Relaxed surfaces of Zn3Mg7As10Cs10 (Pmm2)

Miller indices refer to the conventional cell with roughly a = 22.1 Å, b = 5.5 Å, c = 7.7 Å. A slab's termination, or an adsorbate's site, needn't be the most stable one. Unless it was free, the lattice is the bulk crystal's, which may come from another functional.

A (310) slab (30 As, 30 Cs, 21 Mg and 9 Zn atoms), relaxed in r2SCAN+rVV10 with the first 35 atoms held:
90
Lattice="7.6261 0 0 0 28.1746 0 0 0 29.7355" pbc="T T F"
Zn 3.808 12.048 12.354
As 6.264 12.074 12.375
Cs 5.047 26.178 12.388
As 2.577 3.176 12.769
Mg 7.619 3.191 12.781
Cs 1.233 17.374 12.857
As 6.392 22.523 13.219
Cs 5.05 8.565 13.322
Mg 3.81 22.586 13.269
As 2.58 13.714 13.684
Mg 7.625 13.785 13.74
Cs 1.341 27.84 13.715
Mg 3.841 4.951 14.186
As 6.397 4.951 14.186
Cs 5.154 19.038 14.186
Mg 7.625 24.292 14.631
Cs 1.341 10.236 14.656
As 2.58 24.363 14.687
Cs 5.05 1.337 15.049
Mg 3.81 15.491 15.102
As 6.392 15.554 15.152
Cs 1.233 20.703 15.514
As 2.577 6.726 15.602
Mg 7.619 6.711 15.59
Cs 5.047 11.899 15.983
Zn 3.808 26.029 16.017
As 6.264 26.002 15.996
Cs 1.276 3.124 16.475
As 2.455 17.211 16.475
Zn 7.624 17.211 16.475
Zn 3.808 8.393 16.933
As 6.264 8.42 16.954
Cs 5.047 22.523 16.967
As 2.577 27.696 17.348
Mg 7.619 27.711 17.36
Cs 0.223 22.937 7.361
As 2.603 6.451 8.51
Mg 0.557 7.768 8.518
Cs 5.039 11.799 8.683
As 6.587 25.952 8.772
Cs 1.547 3.111 8.911
Mg 4.911 27.748 9.294
Mg 3.682 8.493 9.535
As 2.835 17.243 9.627
As 6.555 20.226 9.675
Cs 4.653 23.158 9.686
As 6.254 8.639 9.785
Mg 1.209 19.154 9.769
Mg 0.191 27.888 9.858
Cs 1.447 13.959 10.093
Cs 5.269 4.973 10.25
Mg 4.18 19.31 10.247
As 2.665 27.922 10.356
As 2.594 10.45 10.947
Mg 0.032 10.399 10.991
Cs 1.275 24.508 11.07
As 6.305 1.441 11.228
Cs 5.276 15.551 11.385
Zn 3.838 1.56 11.482
Zn 7.617 21.18 11.631
As 2.488 20.901 11.735
Cs 1.259 6.75 12.026
Cs 1.259 13.643 17.231
Cs 5.044 4.977 17.697
Mg 3.832 18.851 17.881
As 6.402 18.873 17.895
As 2.615 10.093 18.232
Mg 0.045 10.076 18.336
Cs 1.328 24.216 18.345
Mg 3.863 1.285 18.796
As 6.414 1.186 18.901
Cs 5.227 15.292 18.888
As 2.483 20.556 19.328
Mg 7.504 20.699 19.375
Cs 1.438 6.651 19.515
As 6.296 11.884 19.538
Cs 5.065 25.958 19.6
Mg 3.676 11.885 19.795
As 2.412 3.029 19.993
Cs 1.19 17.051 20.055
Zn 4.236 21.835 20.126
Mg 7.405 3.185 20.254
Zn 0.521 12.864 20.535
As 6.317 22.601 20.651
Cs 5.103 8.522 20.797
As 2.528 13.946 20.786
Zn 4.28 4.021 20.969
As 6.229 5.166 21.276
Cs 1.223 28.155 21.294
Cs 4.971 19.116 21.95

A (210) slab (20 As, 20 Cs, 14 Mg and 6 Zn atoms), relaxed in r2SCAN+rVV10 with the first 22 atoms held:
60
Lattice="7.6261 0 0 0 24.944 0 0 0 26.7238" pbc="T T F"
As 2.577 8.973 11.843
Mg 7.619 8.956 11.834
As 6.392 21.313 11.772
Mg 3.81 21.383 11.81
Cs 5.05 3.574 12.288
Cs 1.233 16.184 12.361
Zn 3.808 10.856 12.845
Mg 7.625 23.311 12.835
As 6.264 10.886 12.861
As 2.58 23.39 12.878
Cs 1.276 5.592 13.362
Cs 5.154 18.064 13.362
As 2.58 12.739 13.846
Zn 3.808 0.329 13.879
As 6.264 0.298 13.863
Mg 7.625 12.818 13.889
Cs 5.05 7.611 14.436
Cs 1.233 19.945 14.362
As 2.577 2.212 14.881
Mg 7.619 2.228 14.89
Mg 3.81 14.746 14.914
As 6.392 14.816 14.952
Cs 1.371 7.878 8.03
As 6.273 2.748 8.87
Mg 0.723 16.677 8.873
Zn 4.297 3.907 8.966
As 2.722 15.252 8.994
Cs 1.034 21.988 9.002
Mg 7.432 4.911 9.512
Cs 5.002 10.362 9.47
Mg 3.799 17.538 9.577
As 2.443 5.043 9.825
As 6.333 17.491 10.058
Cs 1.325 12.356 10.331
Cs 5.046 24.636 10.321
As 6.421 7.169 10.396
Mg 3.883 6.993 10.715
As 2.432 19.354 10.891
Zn 7.588 19.37 10.873
Cs 1.357 1.688 11.178
Cs 5.215 14.262 11.175
Cs 5.199 21.973 15.473
Cs 1.295 9.445 15.612
As 6.338 4.283 15.786
Mg 3.765 4.271 15.971
Zn 0.032 16.666 16.003
As 2.471 16.567 16.261
Cs 4.994 11.301 16.38
Cs 1.368 23.959 16.409
As 2.435 6.305 16.744
As 6.32 18.532 16.815
Mg 3.734 18.747 17.11
Mg 7.48 6.139 17.218
Cs 1.168 13.467 17.347
Cs 5.054 1.287 17.435
Zn 4.291 7.329 17.714
As 2.672 20.943 17.746
As 6.324 8.399 17.822
Mg 0.678 19.536 17.921
Cs 5.188 15.732 18.545

A (510) slab (30 As, 30 Cs, 21 Mg and 9 Zn atoms), relaxed in r2SCAN+rVV10 with the first 30 atoms held:
90
Lattice="7.6261 0 0 0 36.6462 0 0 0 25.3058" pbc="T T F"
As 2.58 5.861 11.712
Cs 1.233 16.854 11.71
As 2.577 27.85 11.713
Mg 7.619 27.861 11.728
Cs 1.341 2.251 11.784
Mg 7.625 5.915 11.784
Cs 1.233 9.611 11.826
As 2.455 13.232 11.768
Zn 7.624 13.232 11.768
Mg 7.625 20.55 11.752
As 2.58 20.604 11.824
Cs 1.341 24.214 11.752
Cs 1.276 31.556 11.768
As 2.577 35.262 11.823
Mg 7.619 35.25 11.808
Cs 5.047 3.529 13.485
Mg 3.81 7.227 13.53
Cs 5.154 10.891 13.528
As 6.392 14.507 13.463
Mg 3.81 14.555 13.527
Zn 3.808 21.885 13.529
As 6.264 21.864 13.501
Cs 5.05 25.499 13.461
Mg 3.841 29.214 13.528
As 6.397 29.214 13.528
Zn 3.808 36.543 13.528
As 6.392 7.275 13.593
Cs 5.047 18.253 13.572
Cs 5.05 32.929 13.595
As 6.264 36.564 13.555
Cs 2.549 6.931 7.096
Cs 2.437 28.919 7.206
Cs 1.508 21.717 7.615
Cs 1.68 36.509 7.685
Cs 1.455 14.447 7.778
As 2.726 10.321 8.138
As 2.521 17.82 8.119
As 2.724 32.35 8.117
As 2.748 3.241 8.159
As 2.714 25.162 8.171
Mg 0.459 33.072 8.628
Mg 0.475 11.056 8.704
Mg 0.534 4.081 8.835
Zn 0.453 18.481 8.81
Mg 0.463 25.963 8.752
Zn 3.661 4.585 9.943
Mg 3.706 11.904 9.898
Cs 5.163 15.601 9.862
Mg 3.671 19.275 9.887
Cs 5.073 22.96 9.932
Zn 3.627 26.549 9.935
Cs 5.181 30.184 9.922
Mg 3.717 33.902 9.9
Cs 5.103 0.982 9.984
Cs 5.173 8.199 9.953
As 6.267 19.292 9.977
As 6.284 33.957 10.047
As 6.302 12.059 10.078
As 6.119 26.545 10.093
As 6.145 4.579 10.152
As 2.485 1.081 15.22
As 2.312 8.549 15.165
As 2.44 23.046 15.184
As 2.458 15.808 15.308
As 2.451 30.483 15.291
Mg 7.517 1.246 15.421
Cs 1.36 4.939 15.361
Zn 7.448 8.571 15.367
Cs 1.27 12.138 15.358
Mg 7.49 15.826 15.401
Cs 1.352 19.503 15.407
Mg 7.475 23.188 15.389
Cs 1.311 26.856 15.411
Cs 1.351 34.19 15.449
Mg 7.478 30.538 15.451
Mg 4.311 9.09 16.489
Zn 4.27 16.62 16.475
Mg 4.27 23.965 16.549
Zn 4.261 31.3 16.467
Mg 4.286 2.083 16.595
As 6.528 9.946 17.13
As 6.482 24.779 17.14
As 6.529 2.836 17.17
As 6.338 17.273 17.173
As 6.307 31.993 17.205
Cs 5.259 35.355 17.545
Cs 5.318 20.626 17.639
Cs 5.314 13.38 17.673
Cs 5.336 28.152 17.801
Cs 6.347 6.232 18.189

A (211) slab (30 As, 30 Cs, 21 Mg and 9 Zn atoms), relaxed in r2SCAN+rVV10 with the first 33 atoms held:
90
Lattice="9.6165 0 0 -2.4786 23.9009 0 0 0 29.1285" pbc="T T F"
Cs -0.721 13 12.378
Zn 9.067 3.379 12.47
As 8.091 5.636 12.609
Cs 5.871 19.971 12.798
Mg 6.042 10.415 12.917
As 4.967 12.75 13.006
Cs 5.327 3.041 13.218
Mg 3.021 17.359 13.328
As 1.947 19.707 13.423
Cs 2.22 10.152 13.628
Mg 2.478 0.427 13.749
As 1.398 2.766 13.836
Cs -0.806 17.131 14.05
Mg -0.523 7.429 14.201
As 8.091 9.82 14.375
Cs 8.265 0.203 14.471
Mg 6.047 14.444 14.621
As 5.069 16.821 14.808
Cs 5.275 7.133 14.902
Mg 3.021 21.414 15.039
As 2.046 23.8 15.233
Cs 2.218 14.083 15.285
Mg 2.473 4.459 15.446
As 1.504 6.823 15.636
Cs -0.806 21.056 15.706
Zn -0.549 11.494 15.894
As 8.094 13.749 16.034
Cs 8.268 4.133 16.131
Zn 6.046 18.483 16.324
As 5.069 20.729 16.457
Cs 5.327 11.194 16.658
Zn 5.498 1.573 16.751
As 4.522 3.829 16.889
Cs 8.322 6.023 7.149
As 1.666 7.377 8.538
Cs 0.991 21.747 8.521
Zn 3.656 6.285 8.75
As -1.438 14.49 8.957
Cs 5.546 12.071 9.146
Mg 0.681 13.273 9.095
As 5.29 4.726 9.278
Mg 7.076 20.1 9.392
As 5.057 21.496 9.388
Cs 2.934 18.53 9.673
Mg 3.002 9.209 9.767
Cs 2.124 2.382 10.105
Mg -0.031 16.228 10.142
As 2.05 11.561 10.248
As -0.639 18.777 10.293
Mg 7.368 3.98 10.442
Cs -0.815 9.227 10.398
Mg 6.639 23.217 10.505
As 8.125 1.701 10.989
Mg 6.069 6.524 11.049
Cs 5.748 15.936 10.978
As 4.961 8.725 11.372
Zn 3.029 13.335 11.632
Cs 2.919 23.144 11.637
As 2.02 15.574 11.696
As -0.729 22.713 11.779
Zn 0.171 20.416 11.92
Cs 2.167 5.991 11.982
Cs 2.329 18.23 16.913
Mg 2.329 8.601 17.259
As 1.242 10.91 17.523
Mg -0.571 15.581 17.581
As -1.607 17.907 17.64
Cs 1.781 1.252 17.736
As 7.545 0.911 17.921
Cs 8.133 8.381 18
Mg 6.151 22.448 18.102
Cs 5.253 15.4 18.514
Mg 5.589 5.51 18.646
As 4.328 7.828 18.701
Cs 2.34 22.411 18.849
As 1.555 14.966 18.897
Mg 2.544 12.582 19.035
Cs 1.774 5.175 19.262
Mg -0.484 19.581 19.27
Mg 7.418 2.898 19.397
As -1.357 22.006 19.444
As 7.871 5.286 19.74
Zn 4.797 9.868 19.679
Cs 8.293 12.607 19.709
Zn 1.606 16.947 20.104
Cs 5.398 19.337 20.062
As 4.696 12.041 20.357
As 1.738 19.172 20.589
Cs 1.897 9.444 21.286
Cs -0.046 21.429 22.573

A (310) slab (30 As, 30 Cs, 21 Mg and 9 Zn atoms), relaxed in r2SCAN+rVV10 with the first 34 atoms held:
90
Lattice="7.6261 0 0 0 28.1746 0 0 0 29.6589" pbc="T T F"
Zn 3.808 5.164 12.311
Cs 1.276 10.433 12.769
As 2.455 24.52 12.769
Zn 7.624 24.52 12.769
Zn 3.808 15.702 13.227
As 6.264 15.729 13.248
Cs 5.047 1.657 13.261
As 2.577 6.831 13.642
Mg 7.619 6.845 13.654
Cs 1.233 21.028 13.73
Mg 3.81 26.24 14.142
As 6.392 26.178 14.092
Cs 5.05 12.22 14.195
Cs 1.341 3.32 14.588
As 2.58 17.369 14.557
Mg 7.625 17.439 14.613
Mg 3.841 8.606 15.058
As 6.397 8.606 15.058
Cs 5.154 22.693 15.058
Cs 1.341 13.891 15.529
Mg 7.625 27.947 15.504
As 2.58 28.017 15.56
Cs 5.05 4.992 15.922
Mg 3.81 19.146 15.975
As 6.392 19.208 16.025
Cs 1.233 24.358 16.387
As 2.577 10.381 16.475
Mg 7.619 10.366 16.463
Zn 3.808 1.509 16.89
As 6.264 1.482 16.869
Cs 5.047 15.554 16.856
Cs 1.276 6.778 17.348
As 2.455 20.866 17.348
Zn 7.624 20.866 17.348
Cs 7.577 15.925 7.336
As 2.44 27.774 8.457
Cs 4.992 4.838 8.567
Zn 0.47 0.712 8.74
As 6.386 18.984 8.785
Cs 1.322 24.44 8.946
Zn 4.372 20.051 9.13
Mg 0.719 11.726 9.236
As 2.681 10.258 9.397
Mg 3.606 1.58 9.506
As 6.233 1.702 9.71
As 6.344 13.147 9.656
Cs 4.539 16.125 9.821
Mg 7.535 21.033 9.854
Cs 1.432 6.938 10.017
Mg 3.858 12.391 10.205
As 2.526 20.981 10.182
Cs 5.264 26.289 10.21
Mg 0.029 3.468 10.901
As 2.599 3.504 10.982
Cs 1.254 17.641 11.06
Cs 5.202 8.741 11.333
Mg 3.87 22.848 11.387
As 6.448 22.793 11.447
Mg 7.615 14.205 11.65
As 2.575 13.962 11.946
Cs 1.225 27.973 12.024
As 6.26 5.313 12.093
Cs 5.09 19.274 12.473
Cs 5.042 26.224 17.624
Zn 3.802 11.911 17.901
As 6.238 11.965 18.039
As 2.632 3.252 18.219
Mg 0.052 3.146 18.253
Cs 1.379 17.337 18.322
Cs 5.197 8.342 18.577
As 6.417 22.506 18.702
Mg 3.845 22.588 18.72
As 2.498 13.336 19.414
Mg 7.544 13.783 19.441
Cs 1.452 27.904 19.443
As 6.378 4.988 19.487
Cs 5.17 19.153 19.622
Mg 3.814 5.033 19.789
Cs 1.022 10.103 20.024
As 2.421 24.312 19.958
Mg 7.421 24.44 20.163
Mg 4.431 14.626 20.292
As 6.493 15.926 20.346
Cs 5.108 1.59 20.696
Mg 0.706 5.795 20.784
As 2.759 7.166 20.813
Zn 4.287 25.308 20.917
Cs 1.202 21.156 21.053
As 6.253 26.431 21.186
Cs 4.502 10.834 21.533

A (510) slab (30 As, 30 Cs, 21 Mg and 9 Zn atoms), relaxed in r2SCAN+rVV10 with the first 45 atoms held:
90
Lattice="7.6261 0 0 0 36.6462 0 0 0 30.3942" pbc="T T F"
As 2.58 5.861 13.347
Cs 1.233 16.854 13.346
As 2.577 27.85 13.348
Cs 1.341 2.251 13.419
Mg 7.625 5.915 13.419
As 2.455 13.232 13.403
Zn 7.624 13.232 13.403
Mg 7.625 20.55 13.387
Cs 1.341 24.214 13.387
Mg 7.619 27.861 13.363
Cs 1.276 31.556 13.403
Mg 7.619 35.25 13.443
Cs 1.233 9.611 13.461
As 2.58 20.604 13.459
As 2.577 35.262 13.458
Cs 5.047 3.529 15.12
As 6.392 14.507 15.099
As 6.264 21.864 15.136
Cs 5.05 25.499 15.096
Mg 3.81 7.227 15.165
As 6.392 7.275 15.228
Cs 5.154 10.891 15.164
Mg 3.81 14.555 15.162
Cs 5.047 18.253 15.207
Zn 3.808 21.885 15.164
Mg 3.841 29.214 15.164
As 6.397 29.214 15.164
Cs 5.05 32.929 15.231
Zn 3.808 36.543 15.163
As 6.264 36.564 15.191
As 2.58 1.178 16.868
Mg 7.625 1.233 16.94
As 2.455 8.55 16.924
Zn 7.624 8.55 16.924
Cs 1.233 12.171 16.866
Mg 7.625 15.867 16.908
Cs 1.341 19.531 16.908
As 2.577 23.167 16.869
Mg 7.619 23.178 16.884
Cs 1.276 26.873 16.924
Cs 1.341 34.214 16.94
Cs 1.233 4.928 16.981
As 2.58 15.921 16.98
As 2.577 30.579 16.979
Mg 7.619 30.567 16.964
Cs 2.22 14.887 7.809
Cs 6.168 4.522 8.164
Cs 1.097 8.988 8.555
As 3.055 5.659 9.182
As 2.948 11.703 9.348
As 2.477 17.582 9.933
Zn 0.477 18.566 10.463
Mg 1.324 5.334 10.932
Cs 4.795 8.624 11.032
Mg 1.202 12.407 10.989
Cs 5.38 15.736 11.123
Zn 4.161 5.227 11.318
Cs 5.102 22.824 11.408
Mg 4.108 12.373 11.491
Mg 3.635 19.271 11.486
Cs 4.815 0.708 11.594
As 6.513 4.467 11.646
As 6.247 19.176 11.718
As 6.457 26.172 11.766
As 6.545 11.719 11.862
Zn 4.469 27.215 12.194
Zn 4.468 31.241 18.122
Mg 4.4 2.002 18.287
Mg 4.382 24.143 18.284
Cs 5.167 20.695 18.437
As 6.472 32.271 18.542
Cs 5.112 6.199 18.623
As 6.621 2.912 18.661
As 6.294 9.633 18.682
Cs 5.041 13.547 18.651
Zn 3.883 17.12 18.708
Mg 3.693 9.883 18.81
As 6.705 24.513 18.844
As 6.315 16.924 18.897
Cs 5.116 35.195 19.486
Mg 0.373 10.824 20.031
As 2.559 18.429 20.3
Cs 1.247 7.451 20.546
Cs 1.455 14.985 20.462
As 2.665 11.417 20.58
Mg 7.593 18.517 20.585
Cs 0.774 22.634 21.265
Mg 4.269 19.614 21.676
As 6.545 19.746 22.523
Cs 5.123 16.35 22.553

A (210) slab (30 As, 30 Cs, 21 Mg and 9 Zn atoms), relaxed in r2SCAN+rVV10 with the first 40 atoms held:
90
Lattice="7.6261 0 0 0 24.944 0 0 0 31.8957" pbc="T T F"
Zn 3.808 10.856 12.845
Mg 7.625 23.311 12.835
As 6.264 10.886 12.861
As 2.58 23.39 12.878
Cs 1.276 5.592 13.362
Cs 5.154 18.064 13.362
As 2.58 12.739 13.846
Zn 3.808 0.329 13.879
As 6.264 0.298 13.863
Mg 7.625 12.818 13.889
Cs 5.05 7.611 14.436
Cs 1.233 19.945 14.362
As 2.577 2.212 14.881
Mg 7.619 2.228 14.89
Mg 3.81 14.746 14.914
As 6.392 14.816 14.952
Cs 1.341 9.498 15.44
Cs 5.047 22 15.456
Mg 3.841 4.216 15.948
As 6.397 4.216 15.948
As 2.455 16.688 15.948
Zn 7.624 16.688 15.948
Cs 5.047 11.377 16.44
Cs 1.341 23.879 16.456
As 6.392 18.561 16.944
As 2.577 6.221 17.015
Mg 7.619 6.204 17.006
Mg 3.81 18.631 16.982
Cs 5.05 0.822 17.46
Cs 1.233 13.432 17.533
Zn 3.808 8.104 18.016
As 6.264 8.135 18.033
As 2.58 20.638 18.049
Mg 7.625 20.559 18.007
Cs 1.276 2.841 18.534
Cs 5.154 15.313 18.534
As 2.58 9.987 19.018
As 6.264 22.49 19.035
Mg 7.625 10.066 19.06
Zn 3.808 22.521 19.051
Cs 1.353 7.823 8.03
Cs 0.873 22.021 8.913
As 6.274 2.723 9.011
As 2.805 15.342 9.015
Zn 4.305 3.881 9.113
Mg 1.033 17.076 9.125
Cs 5.059 10.432 9.427
Mg 7.436 4.885 9.604
Mg 3.987 17.544 9.56
As 2.446 5.029 9.922
As 6.443 17.451 10.183
Cs 1.328 12.531 10.299
Cs 5.023 24.632 10.347
As 6.437 7.136 10.47
Mg 3.896 7.016 10.687
As 2.397 19.374 10.677
Zn 7.539 19.432 10.903
Cs 1.38 1.648 11.17
Cs 5.275 14.269 11.184
As 2.608 9.092 11.626
Mg 0.035 9.016 11.727
Mg 3.768 21.344 11.671
As 6.357 21.353 11.81
Cs 5.059 3.593 12.512
Cs 1.351 16.186 12.507
Cs 5.121 4.744 19.435
Cs 1.245 17.209 19.391
As 2.599 24.38 20.04
Mg 0.022 24.464 20.098
Mg 3.821 11.958 20.18
As 6.399 11.906 20.41
Cs 1.318 6.686 20.733
Cs 5.216 19.256 20.658
As 6.346 1.514 20.998
Mg 3.774 1.497 21.14
Zn 0.026 13.878 21.206
As 2.468 13.848 21.377
Cs 4.98 8.464 21.53
Cs 1.36 21.223 21.574
As 2.466 3.551 21.859
As 6.317 15.793 21.898
Mg 3.736 16.017 22.219
Mg 7.522 3.384 22.373
Cs 1.247 10.651 22.583
Cs 5.063 23.459 22.611
Zn 4.34 4.565 22.794
As 6.368 5.629 22.943
As 2.667 18.201 22.858
Mg 0.692 16.769 22.986
Cs 5.167 13.066 23.779

A (310) slab (50 As, 50 Cs, 35 Mg and 15 Zn atoms), relaxed in r2SCAN+rVV10 with the first 60 atoms held:
150
Lattice="7.6261 0 0 0 28.1746 0 0 0 38.8932" pbc="T T F"
Cs 5.05 1.337 15.049
Mg 3.81 15.491 15.102
As 6.392 15.554 15.152
Cs 1.233 20.703 15.514
As 2.577 6.726 15.602
Mg 7.619 6.711 15.59
Cs 5.047 11.899 15.983
Zn 3.808 26.029 16.017
As 6.264 26.002 15.996
Cs 1.276 3.124 16.475
As 2.455 17.211 16.475
Zn 7.624 17.211 16.475
Zn 3.808 8.393 16.933
As 6.264 8.42 16.954
Cs 5.047 22.523 16.967
As 2.577 27.696 17.348
Cs 1.233 13.719 17.436
Mg 7.619 27.711 17.36
Mg 3.81 18.931 17.848
As 6.392 18.869 17.798
Cs 5.05 4.911 17.901
As 2.58 10.06 18.263
Mg 7.625 10.13 18.319
Cs 1.341 24.186 18.294
Mg 3.841 1.297 18.764
As 6.397 1.297 18.764
Cs 5.154 15.384 18.764
Cs 1.341 6.582 19.235
Mg 7.625 20.638 19.21
As 2.58 20.708 19.266
Cs 5.05 25.857 19.628
Mg 3.81 11.837 19.681
As 6.392 11.899 19.731
Cs 1.233 17.049 20.093
As 2.577 3.072 20.181
Mg 7.619 3.057 20.169
Cs 5.047 8.245 20.562
As 6.264 22.348 20.575
Zn 3.808 22.375 20.596
As 2.455 13.557 21.054
Zn 7.624 13.557 21.054
Cs 1.276 27.644 21.054
Zn 3.808 4.739 21.511
As 6.264 4.765 21.533
Cs 5.047 18.869 21.546
As 2.577 24.042 21.927
Mg 7.619 24.057 21.938
Cs 1.233 10.065 22.015
As 6.392 15.214 22.377
Mg 3.81 15.277 22.427
Cs 5.05 1.256 22.48
As 2.58 6.405 22.842
Mg 7.625 6.476 22.898
Cs 1.341 20.532 22.873
Cs 5.154 11.729 23.343
Mg 3.841 25.817 23.343
As 6.397 25.817 23.343
Cs 1.341 2.927 23.814
Mg 7.625 16.983 23.789
As 2.58 17.054 23.845
Cs 0.349 22.783 7.641
As 2.583 6.448 8.511
Mg 0.54 7.771 8.511
Cs 4.989 11.797 8.615
Cs 1.64 3.056 8.85
As 6.639 25.911 8.807
Mg 4.977 27.703 9.396
Mg 3.666 8.497 9.525
Cs 4.547 23.261 9.63
As 2.673 17.262 9.72
As 6.242 8.649 9.783
As 6.379 20.213 9.798
Mg 1.028 19.144 9.886
Mg 0.264 27.846 9.854
Cs 1.474 13.975 10.078
Cs 5.273 4.975 10.195
Mg 3.982 19.369 10.263
As 2.72 27.848 10.458
Mg 0.026 10.456 10.923
As 2.594 10.443 10.965
As 6.326 1.439 11.134
Cs 5.407 15.796 11.244
Cs 1.21 24.543 11.225
Zn 3.859 1.558 11.49
As 2.339 21.004 11.665
Zn 7.458 21.222 11.716
Cs 1.238 6.749 12.012
As 6.269 12.285 12.13
Zn 3.827 12.143 12.266
Mg 0.015 3.157 12.632
Cs 5.135 26.111 12.56
As 2.607 3.213 12.745
Cs 1.258 17.446 13.056
Cs 5.033 8.615 13.256
Mg 3.727 22.559 13.257
As 6.301 22.478 13.405
As 2.588 13.72 13.688
Mg 0.003 13.819 13.691
Cs 1.305 27.898 13.741
Mg 3.879 4.975 14.149
Cs 5.124 18.997 14.066
As 6.432 4.856 14.2
Cs 1.346 10.234 14.597
As 2.559 24.32 14.747
Mg 7.614 24.262 14.727
Mg 3.812 8.17 24.269
As 6.383 8.299 24.281
Cs 5.032 22.212 24.256
Cs 1.195 13.36 24.702
As 2.585 27.62 24.736
Mg 0.018 27.577 24.777
Cs 5.038 4.538 25.208
Zn 3.81 18.676 25.234
As 6.272 18.664 25.207
As 2.434 9.906 25.613
Zn 7.605 9.879 25.677
Cs 1.228 24.007 25.683
Cs 5.082 15.194 25.877
Zn 3.82 1.081 26.134
As 6.275 1.091 26.123
Cs 1.244 6.334 26.392
Mg 0.02 20.37 26.593
As 2.596 20.253 26.669
Cs 5.031 25.836 26.865
Mg 3.831 11.524 27.017
As 6.391 11.495 27.131
As 2.613 2.754 27.436
Mg 0.045 2.744 27.518
Cs 1.346 16.842 27.507
Mg 3.87 22.118 27.993
As 6.422 22.079 28.048
Cs 5.227 7.964 28.059
As 2.483 13.26 28.408
Mg 7.504 13.383 28.497
As 6.292 4.547 28.722
Cs 1.446 27.508 28.722
Cs 5.108 18.616 28.82
Mg 3.672 4.562 28.983
Zn 4.261 14.539 29.133
Cs 1.233 9.757 29.237
As 2.418 23.883 29.165
Mg 7.411 24.047 29.438
Zn 0.519 5.535 29.706
As 6.32 15.299 29.729
Cs 5.108 1.211 30.001
As 2.52 6.624 29.954
Zn 4.285 24.878 30.14
As 6.23 26.03 30.448
Cs 1.224 20.818 30.454
Cs 4.957 11.881 31.063

A (310) slab (50 As, 50 Cs, 35 Mg and 15 Zn atoms), relaxed in r2SCAN+rVV10 with the first 60 atoms held:
150
Lattice="7.6261 0 0 0 28.1746 0 0 0 38.8166" pbc="T T F"
Mg 3.841 8.606 15.058
As 6.397 8.606 15.058
Cs 5.154 22.693 15.058
Cs 1.341 13.891 15.529
Mg 7.625 27.947 15.504
As 2.58 28.017 15.56
Cs 5.05 4.992 15.922
Mg 3.81 19.146 15.975
As 6.392 19.208 16.025
Cs 1.233 24.358 16.387
As 2.577 10.381 16.475
Mg 7.619 10.366 16.463
Zn 3.808 1.509 16.89
As 6.264 1.482 16.869
Cs 5.047 15.554 16.856
Cs 1.276 6.778 17.348
As 2.455 20.866 17.348
Zn 7.624 20.866 17.348
Zn 3.808 12.048 17.805
As 6.264 12.074 17.827
Cs 5.047 26.178 17.839
As 2.577 3.176 18.22
Mg 7.619 3.191 18.232
Cs 1.233 17.374 18.309
As 6.392 22.523 18.671
Mg 3.81 22.586 18.72
Cs 5.05 8.565 18.774
As 2.58 13.714 19.136
Mg 7.625 13.785 19.192
Cs 1.341 27.84 19.167
Mg 3.841 4.951 19.637
As 6.397 4.951 19.637
Cs 5.154 19.038 19.637
Cs 1.341 10.236 20.108
Mg 7.625 24.292 20.082
As 2.58 24.363 20.139
Cs 5.05 1.337 20.5
Mg 3.81 15.491 20.554
As 6.392 15.554 20.604
Mg 7.619 6.711 21.042
Cs 1.233 20.703 20.966
As 2.577 6.726 21.054
Cs 5.047 11.899 21.435
As 6.264 26.002 21.447
Zn 3.808 26.029 21.469
Cs 1.276 3.124 21.927
As 2.455 17.211 21.927
Zn 7.624 17.211 21.927
Zn 3.808 8.393 22.384
As 6.264 8.42 22.406
Cs 5.047 22.523 22.418
As 2.577 27.696 22.799
Mg 7.619 27.711 22.811
Cs 1.233 13.719 22.887
As 6.392 18.869 23.25
Mg 3.81 18.931 23.299
Cs 5.05 4.911 23.353
As 2.58 10.06 23.714
Cs 1.341 24.186 23.746
Mg 7.625 10.13 23.771
Cs 7.61 15.847 7.41
Cs 5.018 4.846 8.51
As 2.457 27.768 8.459
Zn 0.488 0.711 8.728
As 6.412 18.959 8.785
Cs 1.362 24.415 8.896
Zn 4.405 20.035 9.126
Mg 0.668 11.725 9.318
Mg 3.622 1.593 9.478
As 2.632 10.268 9.469
As 6.252 1.706 9.695
As 6.286 13.142 9.689
Cs 4.524 16.148 9.843
Mg 7.566 21.01 9.825
Cs 1.44 6.976 9.967
Mg 3.801 12.419 10.224
As 2.552 20.961 10.172
Cs 5.287 26.286 10.169
Mg 0.06 3.494 10.845
As 2.63 3.536 10.936
Cs 1.234 17.641 11.124
Cs 5.24 8.821 11.312
Mg 3.901 22.832 11.352
As 6.474 22.794 11.388
Mg 7.556 14.213 11.673
As 2.516 14.009 11.923
As 6.299 5.353 12.026
Cs 1.228 27.963 12.01
Zn 3.856 5.242 12.211
Cs 5.096 19.25 12.485
Zn 0.039 24.491 12.703
As 2.499 24.513 12.736
Cs 1.299 10.512 12.91
Cs 5.044 1.694 13.206
Zn 3.743 15.693 13.277
As 6.208 15.692 13.301
Mg 0.017 6.895 13.595
As 2.607 6.856 13.599
Cs 1.242 21.069 13.696
Cs 5.038 12.216 14.138
As 6.418 26.122 14.098
Mg 3.846 26.241 14.104
Cs 1.357 3.325 14.535
As 2.546 17.349 14.611
Mg 7.595 17.406 14.664
Mg 3.821 1.314 24.128
As 6.372 1.379 24.125
Cs 5.166 15.385 24.27
Mg 0.028 20.633 24.701
As 2.599 20.762 24.711
Cs 1.331 6.619 24.808
Cs 5.047 25.796 25.103
Mg 3.83 11.807 25.171
As 6.416 11.894 25.193
As 2.487 3.075 25.498
Mg 7.535 3.086 25.64
Cs 1.228 17.009 25.608
Cs 5.07 8.21 25.805
Zn 3.835 22.39 26.123
As 6.293 22.35 26.052
Cs 1.326 27.635 26.363
Zn 0.045 13.479 26.591
As 2.488 13.371 26.722
Cs 5.037 18.901 26.795
Zn 3.653 4.409 27.123
As 6.142 4.625 27.258
Mg 0.076 24.017 27.416
As 2.65 24.094 27.473
Cs 5.049 1.04 27.637
Cs 1.592 9.868 27.609
As 6.445 15.168 27.886
Mg 3.877 15.2 27.952
As 6.42 25.932 28.547
Mg 0.14 6.331 28.597
Cs 1.478 20.577 28.649
Cs 5.282 11.7 28.798
As 2.553 5.539 28.965
Mg 4.832 6.568 28.958
Mg 3.882 25.887 28.972
As 2.443 16.982 29.117
Cs 0.779 2.53 29.232
As 6.479 8.428 29.168
Mg 7.438 17.108 29.341
Cs 5.18 22.461 29.884
Mg 0.792 26.554 29.858
Zn 4.304 17.984 30.079
As 2.805 27.955 30.054
Cs 1.215 13.836 30.278
As 6.268 19.115 30.34
Cs 4.238 3.022 31.074
